Relaxed surfaces of K2Cu3Ni2F15 (R-3m)

Miller indices refer to the conventional cell with roughly a = 5.4 Å, c = 33.4 Å. A slab's termination, or an adsorbate's site, needn't be the most stable one. Unless it was free, the lattice is the bulk crystal's, which may come from another functional.

A (0001) slab (6 Cu, 30 F, 4 K and 4 Ni atoms, net moment 0.7 μB), relaxed in r2SCAN+U with the first 27 atoms held:
44
Lattice="5.4477 0 0 -2.7238 4.7178 0 0 0 36.6347" pbc="T T F"
F 0 1.591 12.23
F -1.346 3.922 12.23
F 1.346 3.922 12.23
K 2.724 1.573 12.309
Ni 0 0 13.447
F 1.405 0.811 14.47
F 4.042 0.811 14.47
F 2.724 3.095 14.47
Cu 2.724 1.573 15.598
F 2.724 0.05 16.725
F 1.405 2.334 16.725
F 4.042 2.334 16.725
Ni 0 3.145 17.749
K 2.724 1.573 18.886
F 0 1.554 18.965
F -1.378 3.941 18.965
F 1.378 3.941 18.965
Cu 0 0 20.03
F 1.362 0.786 21.151
F 4.086 0.786 21.151
F 2.724 3.145 21.151
Cu 2.724 1.573 22.271
F 2.724 0.018 23.336
F 1.378 2.35 23.336
F 4.07 2.35 23.336
K 0 0 23.415
Ni 0 3.145 24.552
K 0 3.145 7.634
F 1.439 0.831 7.884
F 4.009 0.831 7.884
F 2.724 3.056 7.884
Cu 2.724 1.573 8.92
F -1.36 2.36 10.049
F 1.36 2.36 10.049
F 0 4.715 10.049
Cu 0 3.145 11.144
F -0.685 1.527 25.65
F 1.744 3.361 25.65
F -1.059 4.548 25.65
Ni 2.724 1.573 26.706
Cu 0 0 26.758
F 3.834 0.307 27.647
F 1.073 1.244 27.647
F 3.265 3.167 27.647

A (01-15) slab (18 Cu, 90 F, 12 K and 12 Ni atoms, net moment 2.3 μB), relaxed in r2SCAN+U:
132
Lattice="5.4477 0 0 0 27.2153 0 0 0 27.183" pbc="T T F"
K 2.724 5.468 7.602
K 2.724 10.934 7.666
F 2.724 2.829 7.78
F 0 5.536 7.874
F 2.724 8.23 7.931
F 2.724 13.518 7.916
F 0 10.895 8.002
F 1.329 25.846 9.418
F 4.119 25.846 9.418
F 1.297 1.274 9.647
F 4.151 1.274 9.647
Ni 2.724 2.657 9.59
F 1.399 17.771 9.594
F 4.048 17.771 9.594
F 1.377 20.468 9.596
F 4.071 20.468 9.596
F 1.359 23.09 9.626
F 4.089 23.09 9.626
F 1.345 4.132 9.705
F 4.102 4.132 9.705
Cu 0 5.466 9.693
Cu 2.724 13.685 9.725
F 1.387 15.059 9.71
F 4.061 15.059 9.71
Cu 2.724 19.107 9.715
F 1.37 6.842 9.752
F 4.078 6.842 9.752
Cu 2.724 8.215 9.76
F 1.384 9.583 9.809
F 4.063 9.583 9.809
Ni 0 11.013 9.8
F 1.391 12.284 9.811
F 4.057 12.284 9.811
Ni 0 16.407 9.797
Cu 0 21.792 9.776
Ni 2.724 24.542 9.778
Cu 0 27.122 9.751
K 0 2.674 11.532
F 2.724 2.664 11.571
F 0 5.452 11.63
F 2.724 13.779 11.625
K 2.724 16.413 11.646
F 0 27.11 11.612
K 0 8.178 11.707
F 2.724 8.164 11.66
F 0 10.858 11.674
F 0 21.719 11.713
K 2.724 21.795 11.659
F 2.724 24.513 11.696
F 0 16.516 11.759
F 2.724 19.101 11.824
F 1.374 1.361 13.484
F 4.074 1.361 13.484
Cu 2.724 2.688 13.479
F 1.365 4.055 13.473
F 4.083 4.055 13.473
Cu 0 5.417 13.536
Ni 2.724 13.602 13.54
F 1.402 23.162 13.533
F 4.046 23.162 13.533
Ni 0 27.161 13.533
F 1.341 6.743 13.586
F 4.107 6.743 13.586
Ni 2.724 8.207 13.643
F 1.312 9.543 13.589
F 4.136 9.543 13.589
Cu 0 10.905 13.591
F 1.312 12.266 13.594
F 4.136 12.266 13.594
F 1.341 15.066 13.597
F 4.107 15.066 13.597
Cu 0 16.392 13.647
Cu 2.724 24.512 13.591
F 1.402 25.863 13.65
F 4.046 25.863 13.65
F 1.365 17.754 13.71
F 4.083 17.754 13.71
Cu 2.724 19.121 13.704
F 1.374 20.448 13.699
F 4.074 20.448 13.699
Ni 0 21.864 13.65
F 2.724 2.708 15.359
F 0 5.293 15.424
K 2.724 0.014 15.524
F 0 0.09 15.47
K 2.724 5.396 15.537
F 0 10.951 15.508
K 0 13.631 15.476
F 2.724 13.645 15.523
F 2.724 24.512 15.487
F 2.724 8.031 15.558
F 0 16.357 15.553
F 2.724 19.145 15.612
F 0 21.915 15.571
K 0 19.135 15.651
Cu 0 0.017 17.407
Ni 0 5.402 17.386
F 1.391 9.525 17.372
F 4.057 9.525 17.372
Ni 0 10.796 17.383
F 1.384 12.226 17.374
F 4.063 12.226 17.374
Cu 2.724 13.594 17.423
F 1.37 14.967 17.43
F 4.078 14.967 17.43
Cu 0 21.903 17.432
Ni 2.724 24.482 17.405
Cu 2.724 2.702 17.468
F 1.387 6.751 17.473
F 4.061 6.751 17.473
Cu 2.724 8.125 17.458
Cu 0 16.344 17.49
F 1.345 17.677 17.478
F 4.102 17.677 17.478
F 1.297 20.535 17.536
F 4.151 20.535 17.536
F 1.377 1.341 17.587
F 4.071 1.341 17.587
F 1.399 4.038 17.589
F 4.048 4.038 17.589
Ni 2.724 19.153 17.593
F 1.359 25.935 17.557
F 4.089 25.935 17.557
F 1.329 23.179 17.765
F 4.119 23.179 17.765
F 0 10.914 19.181
F 2.724 8.291 19.267
F 2.724 13.58 19.252
F 0 16.273 19.309
F 2.724 18.981 19.403
K 2.724 10.875 19.517
K 2.724 16.341 19.581

A (01-18) slab (24 Cu, 120 F, 16 K and 16 Ni atoms), relaxed in r2SCAN+U with the first 68 atoms held:
176
Lattice="5.4477 0 0 0 33.563 0 0 0 28.0489" pbc="T T F"
K 2.724 5.713 11.806
K 2.724 22.495 11.806
F 0 5.752 11.878
Ni 2.724 14.179 11.891
F 0 22.533 11.878
Ni 2.724 30.96 11.891
F 1.319 15.465 12.122
F 4.129 15.465 12.122
F 1.319 32.246 12.122
F 4.129 32.246 12.122
Cu 0 0 12.463
F 2.724 8.391 12.463
Cu 0 16.782 12.463
F 2.724 25.172 12.463
F 1.319 1.317 12.805
F 4.129 1.317 12.805
F 1.319 18.098 12.805
F 4.129 18.098 12.805
Ni 2.724 2.603 13.035
F 0 11.03 13.049
Ni 2.724 19.384 13.035
F 0 27.811 13.049
K 2.724 11.069 13.12
K 2.724 27.85 13.12
F 1.346 4.004 13.421
F 4.102 4.004 13.421
F 1.346 20.786 13.421
F 4.102 20.786 13.421
Cu 0 5.291 13.705
F 2.724 13.64 13.733
Cu 0 22.073 13.705
F 2.724 30.422 13.733
F 1.362 6.622 14.024
F 4.086 6.622 14.024
F 1.362 23.404 14.024
F 4.086 23.404 14.024
Cu 2.724 7.953 14.344
F 0 16.386 14.316
Cu 2.724 24.735 14.344
F 0 33.168 14.316
F 1.378 9.241 14.628
F 4.07 9.241 14.628
F 1.378 26.022 14.628
F 4.07 26.022 14.628
K 0 2.176 14.928
K 0 18.958 14.928
F 2.724 2.215 15
Ni 0 10.642 15.014
F 2.724 18.996 15
Ni 0 27.424 15.014
F 1.405 11.928 15.244
F 4.042 11.928 15.244
F 1.405 28.709 15.244
F 4.042 28.709 15.244
F 0 4.854 15.586
Cu 2.724 13.245 15.586
F 0 21.635 15.586
Cu 2.724 30.026 15.586
F 1.405 14.561 15.927
F 4.042 14.561 15.927
F 1.405 31.343 15.927
F 4.042 31.343 15.927
K 0 7.532 16.243
F 2.724 7.493 16.171
Ni 0 15.847 16.158
K 0 24.313 16.243
F 2.724 24.274 16.171
Ni 0 32.629 16.158
F 1.469 0.39 7.862
F 1.131 14.732 7.87
F 1.469 17.172 7.862
F 1.131 31.513 7.87
F 5.397 6.753 8.157
F 5.398 23.535 8.157
K 5.427 9.355 8.466
Cu 2.39 15.759 8.498
F 4.057 16.49 8.536
K 5.427 26.137 8.466
Cu 2.39 32.54 8.497
F 4.057 33.272 8.536
F 3.792 2.32 8.732
F 3.792 19.101 8.732
Ni 5.351 1.199 8.839
F 2.703 9.287 8.81
Ni 5.351 17.98 8.839
F 2.703 26.069 8.81
F 1.116 2.683 8.883
F 1.116 19.465 8.883
Cu 2.646 3.615 9.395
F 5.421 11.841 9.421
Cu 2.646 20.397 9.395
F 5.421 28.623 9.421
F 4.093 4.784 9.643
F 1.506 5.056 9.642
F 4.093 21.566 9.643
F 1.506 21.837 9.642
F 2.786 14.547 9.809
F 2.786 31.329 9.809
Ni 5.418 6.226 9.901
Ni 5.418 23.007 9.901
K 5.354 14.414 9.991
K 5.354 31.196 9.991
F 3.986 7.502 10.311
F 3.986 24.284 10.311
F 1.289 7.624 10.353
F 1.29 24.406 10.353
F 0.142 0.409 10.576
Cu 2.701 8.852 10.58
F 0.142 17.19 10.576
Cu 2.701 25.633 10.58
F 4.112 10.104 10.923
F 1.387 10.188 10.93
F 4.112 26.885 10.923
F 1.387 26.969 10.93
F 2.682 3.081 11.179
Cu 5.442 11.472 11.208
F 2.682 19.863 11.179
Cu 5.442 28.254 11.208
F 1.331 12.799 11.52
F 4.064 12.753 11.527
F 4.064 29.535 11.528
F 1.331 29.58 11.52
F 4.055 0.446 16.529
F 1.341 0.491 16.521
F 4.055 17.227 16.529
F 1.341 17.273 16.521
Cu 2.718 1.773 16.841
Cu 2.718 18.554 16.841
F 5.406 10.163 16.87
F 5.406 26.945 16.87
F 1.388 3.141 17.126
F 4.11 3.057 17.119
F 4.11 19.839 17.119
F 1.388 19.922 17.126
Cu 5.425 4.393 17.469
F 2.866 12.836 17.473
Cu 5.425 21.174 17.469
F 2.866 29.618 17.473
F 4.013 5.62 17.696
F 1.262 5.743 17.738
F 4.013 22.402 17.696
F 1.262 22.524 17.738
Ni 2.694 7.019 18.148
K 2.63 15.612 18.058
Ni 2.694 23.8 18.148
K 2.63 32.393 18.058
F 0.062 15.479 18.24
F 0.063 32.261 18.24
F 4.23 8.189 18.407
F 1.369 8.46 18.406
F 4.23 24.97 18.407
F 1.369 25.242 18.406
F 2.698 1.403 18.628
F 2.697 18.185 18.628
Cu 5.37 9.629 18.654
Cu 5.37 26.411 18.654
F 5.427 3.957 19.239
F 3.84 10.561 19.166
Ni 2.627 12.046 19.21
F 5.427 20.739 19.239
F 3.84 27.343 19.166
Ni 2.627 28.827 19.21
F 1.068 10.925 19.317
F 1.068 27.706 19.317
F 1.333 13.536 19.513
F 1.333 30.317 19.513
K 2.703 3.889 19.583
Cu 5.114 14.267 19.551
K 2.703 20.671 19.583
Cu 5.114 31.049 19.552
F 2.674 6.491 19.892
F 2.674 23.273 19.892
F 4.193 12.854 20.187
F 3.855 15.294 20.178
F 4.193 29.636 20.186
F 3.855 32.076 20.179

A (01-12) slab (18 Cu, 90 F, 12 K and 12 Ni atoms), relaxed in r2SCAN+U with the first 52 atoms held:
132
Lattice="5.4477 0 0 0 23.0853 0 0 0 29.5891" pbc="T T F"
Cu 0 2.55 12.273
F 0 8.302 12.319
Cu 0 14.093 12.273
F 0 19.844 12.319
F 1.346 1.314 12.731
F 4.102 1.314 12.731
F 1.346 12.857 12.731
F 4.102 12.857 12.731
F 2.724 5.736 13.156
K 0 5.808 13.195
Ni 2.724 11.47 13.164
F 2.724 17.279 13.156
K 0 17.35 13.195
Ni 2.724 23.012 13.164
F 1.319 10.264 13.666
F 4.129 10.264 13.666
F 1.319 21.806 13.666
F 4.129 21.806 13.666
F 0 3.2 14.091
Cu 0 8.972 14.091
F 0 14.743 14.091
Cu 0 20.514 14.091
F 1.319 7.68 14.517
F 4.129 7.68 14.517
F 1.319 19.222 14.517
F 4.129 19.222 14.517
K 0 0.593 14.987
F 2.724 0.664 15.027
Ni 2.724 6.473 15.018
K 0 12.135 14.987
F 2.724 12.207 15.027
Ni 2.724 18.016 15.018
F 1.346 5.086 15.452
F 4.102 5.086 15.452
F 1.346 16.629 15.452
F 4.102 16.629 15.452
Cu 0 3.85 15.91
F 0 9.641 15.864
Cu 0 15.393 15.91
F 0 21.184 15.864
F 1.362 2.557 16.361
F 4.086 2.557 16.361
F 1.362 14.1 16.361
F 4.086 14.1 16.361
Cu 2.724 1.265 16.812
Cu 2.724 12.808 16.812
F 2.724 7.016 16.859
F 2.724 18.559 16.859
F 1.378 0.029 17.27
F 4.07 0.029 17.27
F 1.378 11.572 17.27
F 4.07 11.572 17.27
F 2.724 9.364 7.926
F 2.724 20.906 7.926
K 2.724 6.876 8.378
K 2.724 18.418 8.378
F 0 7.282 8.733
F 0 18.824 8.733
F 1.403 11.537 8.938
F 4.044 11.537 8.938
F 1.403 23.079 8.938
F 4.044 23.079 8.938
Cu 2.724 10.289 9.475
Cu 2.724 21.832 9.475
F 2.724 4.587 9.603
F 2.724 16.13 9.603
K 2.724 2.1 10.055
K 2.724 13.642 10.055
F 1.248 9.33 10.21
F 4.2 9.33 10.21
Ni 0 11.19 10.184
F 1.248 20.873 10.21
F 4.2 20.873 10.21
Ni 0 22.733 10.184
Ni 0 7.786 10.501
Ni 0 19.329 10.501
F 0 1.597 10.592
F 0 13.14 10.592
F 1.394 6.463 10.906
F 4.053 6.463 10.906
F 1.394 18.005 10.906
F 4.053 18.005 10.906
F 2.724 11.195 11.198
F 2.724 22.738 11.198
Cu 2.724 5.175 11.344
Cu 2.724 16.718 11.344
F 1.336 3.814 11.747
F 4.112 3.814 11.747
F 1.336 15.357 11.747
F 4.112 15.357 11.747
F 0 4.401 17.701
K 2.724 4.545 17.727
Ni 0 10.221 17.699
F 0 15.944 17.701
K 2.724 16.088 17.727
Ni 0 21.764 17.699
F 1.4 9.017 18.166
F 4.048 9.017 18.166
F 1.4 20.56 18.166
F 4.048 20.56 18.166
F 2.724 1.946 18.569
Cu 2.724 7.73 18.63
F 2.724 13.489 18.569
Cu 2.724 19.273 18.63
F 1.376 6.43 19.046
F 4.071 6.43 19.046
F 1.376 17.973 19.046
F 4.071 17.973 19.046
F 0 10.928 19.419
F 0 22.471 19.419
Ni 0 5.207 19.49
Ni 0 16.75 19.49
K 2.724 10.784 19.822
K 2.724 22.327 19.822
F 1.401 4.024 20.141
F 4.046 4.024 20.141
F 1.401 15.567 20.141
F 4.046 15.567 20.141
Cu 2.724 2.737 20.405
F 2.724 8.298 20.35
Cu 2.724 14.28 20.405
F 2.724 19.84 20.35
F 1.324 1.555 20.967
F 4.123 1.555 20.967
F 1.324 13.098 20.967
F 4.124 13.098 20.967
Cu 0 0.393 21.439
Cu 0 11.936 21.439
F 1.216 10.883 22.041
F 4.231 10.883 22.041
F 1.216 22.426 22.041
F 4.231 22.426 22.041
